Relaxed structures: Pcca BiGaO3(100) on R-3c AlF3(01-12)

1 cell of BiGaO3(100) on 2 of AlF3(01-12), with [010] along [01-1-1]; the film is strained by −2.8% and −2.9% in the plane and +2.5% along its normal. The learned potential PET-MAD placed the film on the substrate, for up to three pairs of terminations. DFT then relaxed up to 6 Å on each side of the interface, with the rest of the substrate held and the rest of the film rigid, and the same atoms of each slab alone.

The interface (24 Al, 14 Bi, 72 F, 14 Ga and 42 O atoms), relaxed in r2SCAN+rVV10:
166
Lattice="0 4.9969 0 -9.5902 0 0 0 0 53.76" pbc="T T F"
F -5.279 1.122 6.925
F -0.484 1.122 6.925
F -8.072 2.048 8.306
F -3.277 2.048 8.306
F -8.485 4.502 8.251
F -3.69 4.502 8.251
Al -9.556 0.986 8.506
Al -4.761 0.986 8.506
Al -7.197 3.463 8.855
Al -2.402 3.463 8.855
F -5.74 2.482 9.017
F -0.945 2.482 9.017
F -6.164 4.879 8.968
F -1.369 4.879 8.968
F -9.123 0.884 10.36
F -4.327 0.884 10.36
F -7.738 3.39 10.499
F -2.943 3.39 10.499
F -6.238 1.811 11.801
F -1.443 1.811 11.801
F -5.755 4.304 11.798
F -0.96 4.304 11.798
Al -9.583 0.793 12.12
Al -4.788 0.793 12.12
Al -7.188 3.288 12.199
Al -2.393 3.288 12.199
F -8.634 2.273 12.517
F -3.839 2.273 12.517
F -8.149 4.771 12.517
F -3.354 4.771 12.517
F -5.28 0.692 13.896
F -0.484 0.692 13.896
F -6.708 3.191 13.896
F -1.913 3.191 13.896
F -8.149 1.61 15.275
F -3.354 1.61 15.275
F -8.634 4.108 15.275
F -3.839 4.108 15.275
Al -4.795 0.593 15.625
Al 0 0.593 15.625
Al -7.193 3.092 15.625
Al -2.398 3.092 15.625
F -5.752 2.075 15.974
F -0.957 2.075 15.974
F -6.236 4.573 15.974
F -1.441 4.573 15.974
F -9.106 0.494 17.353
F -4.311 0.494 17.353
F -7.677 2.993 17.353
F -2.882 2.993 17.353
F -6.236 1.412 18.732
F -1.441 1.412 18.732
F -5.752 3.911 18.732
F -0.957 3.911 18.732
Al -4.795 0.395 19.082
Al 0 0.395 19.082
Al -7.193 2.894 19.082
Al -2.398 2.894 19.082
F -8.634 1.877 19.431
F -3.839 1.877 19.431
F -8.149 4.376 19.431
F -3.354 4.376 19.431
F -5.28 0.297 20.81
F -0.484 0.297 20.81
F -6.708 2.795 20.81
F -1.913 2.795 20.81
F -8.126 1.196 22.172
F -3.333 1.214 22.19
F -8.634 3.715 22.269
F -3.834 3.709 22.305
Al -7.179 2.692 22.521
Al -9.588 0.215 22.562
Al -4.792 0.218 22.552
Al -2.37 2.693 22.558
F -5.719 1.717 22.842
F -0.9 1.726 22.812
F -6.239 4.191 22.899
F -1.45 4.203 22.904
F -7.6 2.46 24.243
F -9.237 0.25 24.329
F -4.381 0.263 24.291
F -2.68 2.446 24.322
F -5.592 3.462 25.504
F -0.764 3.505 25.757
F -6.141 1.032 25.933
Al -7.073 2.572 25.922
F -7.928 4.128 26.014
F -3.124 4.122 26.019
Al -4.706 4.946 26.048
F -1.337 1.045 26.092
Al -2.268 2.581 26.084
Al -9.457 0.014 26.15
F -8.517 1.575 26.419
F -3.74 1.541 26.465
F -6.866 2.811 27.672
O -4.808 4.484 27.788
F -2.018 2.861 27.861
O -9.442 4.797 27.991
Bi -3.264 0.669 28.958
Bi -7.858 1.066 29.13
Ga -5.449 3.402 29.127
O -5.066 1.647 29.218
Ga -0.456 3.787 29.358
O -0.012 2.084 29.733
O -6.93 3.057 30.228
O -4.375 4.338 30.395
O -1.772 4.335 30.47
O -8.752 4.815 30.767
O -3.213 1.841 31.098
Bi -5.145 1.052 31.715
Ga -2.976 3.578 31.708
Bi -0.702 1.178 31.841
Ga -7.706 3.647 31.795
O -8.484 2.201 32.565
O -3.777 4.824 32.842
O -1.766 2.971 33.1
O -6.626 4.356 33.108
O -4.718 2.28 33.643
O -9.503 4.986 33.638
Bi -7.893 1.126 34.518
Bi -3.097 1.128 34.517
Ga -5.572 3.633 34.522
Ga -0.776 3.635 34.513
O -9.519 2.275 35.388
O -4.713 4.989 35.394
O -6.598 2.944 35.919
O -1.821 4.339 35.891
O -8.505 0 36.416
O -3.709 2.291 36.412
Bi -5.327 1.156 37.288
Bi -0.533 1.156 37.292
Ga -7.644 3.647 37.296
Ga -2.85 3.647 37.285
O -3.705 0.004 38.162
O -8.501 2.288 38.165
O -1.805 2.945 38.663
O -6.617 4.34 38.691
O -4.718 2.28 39.19
O -9.503 4.986 39.184
Bi -7.893 1.126 40.064
Bi -3.097 1.128 40.063
Ga -5.572 3.633 40.068
Ga -0.776 3.635 40.059
O -9.519 2.275 40.935
O -4.713 4.989 40.94
O -6.693 2.88 41.329
O -1.761 4.4 41.426
O -3.654 2.286 41.972
O -8.302 0.183 42.101
Ga -2.749 3.627 42.794
Ga -7.523 3.667 42.76
Bi -5.277 1.121 42.924
Bi -0.442 1.183 42.908
O -3.514 0.04 43.695
O -8.659 2.637 43.754
O -6.175 4.152 43.896
O -1.695 2.999 44.164
O -4.629 2.022 44.94
O -9.332 0.244 45.059
Ga -0.147 3.453 45.089
Ga -5.736 3.387 45.527
Bi -3.254 0.673 45.73
O -7.249 2.741 46.281
O -4.728 4.508 46.535
O -0.372 2.585 46.675
Bi -8.469 1.193 46.824

The strained slab of Pcca BiGaO3(100) alone (14 Bi, 14 Ga and 42 O atoms), relaxed in r2SCAN+rVV10:
70
Lattice="0 4.9969 0 -9.5902 0 0 0 0 33.6" pbc="T T F"
Bi -8.431 1.077 7.284
O -0.338 4.686 7.412
O -4.701 2.744 7.577
O -7.215 4.52 7.809
Bi -3.223 1.587 8.386
Ga -5.706 3.873 8.576
O -9.32 2.029 9.044
Ga -0.141 3.82 9.001
O -4.604 0.242 9.167
O -1.706 4.269 9.891
O -6.16 3.117 10.204
O -8.65 4.627 10.338
O -3.495 2.224 10.41
Bi -0.419 1.099 11.186
Bi -5.258 1.151 11.182
Ga -7.514 3.602 11.334
Ga -2.725 3.645 11.287
O -8.286 2.083 11.984
O -3.645 4.966 12.125
O -1.713 2.874 12.634
O -6.681 4.377 12.771
O -9.482 4.984 13.148
O -4.697 2.278 13.154
Bi -7.871 1.124 14.028
Bi -3.076 1.126 14.028
Ga -5.551 3.631 14.032
Ga -0.755 3.633 14.023
O -9.498 2.273 14.899
O -4.692 4.987 14.904
O -6.577 2.942 15.43
O -1.799 4.337 15.401
O -3.687 2.289 15.922
O -8.483 4.995 15.926
Bi -5.306 1.154 16.799
Bi -0.512 1.154 16.802
Ga -7.623 3.645 16.806
Ga -2.828 3.645 16.795
O -3.684 0.002 17.673
O -8.48 2.286 17.676
O -1.783 2.943 18.173
O -6.596 4.338 18.201
O -4.697 2.278 18.7
O -9.482 4.984 18.694
Bi -7.871 1.124 19.574
Bi -3.076 1.126 19.574
Ga -5.551 3.631 19.578
Ga -0.755 3.633 19.569
O -9.498 2.273 20.445
O -4.692 4.987 20.451
O -6.672 2.878 20.839
O -1.74 4.398 20.936
O -3.632 2.284 21.482
O -8.281 0.181 21.611
Ga -2.728 3.625 22.304
Ga -7.502 3.665 22.27
Bi -5.256 1.119 22.434
Bi -0.421 1.181 22.418
O -3.493 0.038 23.205
O -8.637 2.635 23.264
O -6.154 4.15 23.406
O -1.673 2.997 23.675
O -4.608 2.02 24.45
O -9.31 0.242 24.569
Ga -0.126 3.451 24.599
Ga -5.715 3.385 25.037
Bi -3.233 0.671 25.24
O -7.228 2.739 25.791
O -4.707 4.506 26.046
O -0.351 2.583 26.185
Bi -8.448 1.191 26.334
